Relaxed structures: BaZrO3/BaSnO3 on BaSnO3(001)

Each layer is strained to the substrate's lattice, and an alloy is one ordered cell. In a superlattice, the layers' middles were held while the interfaces relaxed.

Bulk BaZrO3, strained in its (001) plane, started from a⁻a⁻c⁺ tilts (BaZrO3), relaxed in r2SCAN:
{"group": "Pnma", "cell": {"a": 5.842, "b": 8.501, "c": 5.842}, "sites": [["Ba", "4c", 0.0002, 0.75, 0.4999], ["O", "4c", 0, 0.25, 0.0012], ["O", "8d", 0.236, 0.0007, 0.736], ["Zr", "4a", 0, 0, 0]]}
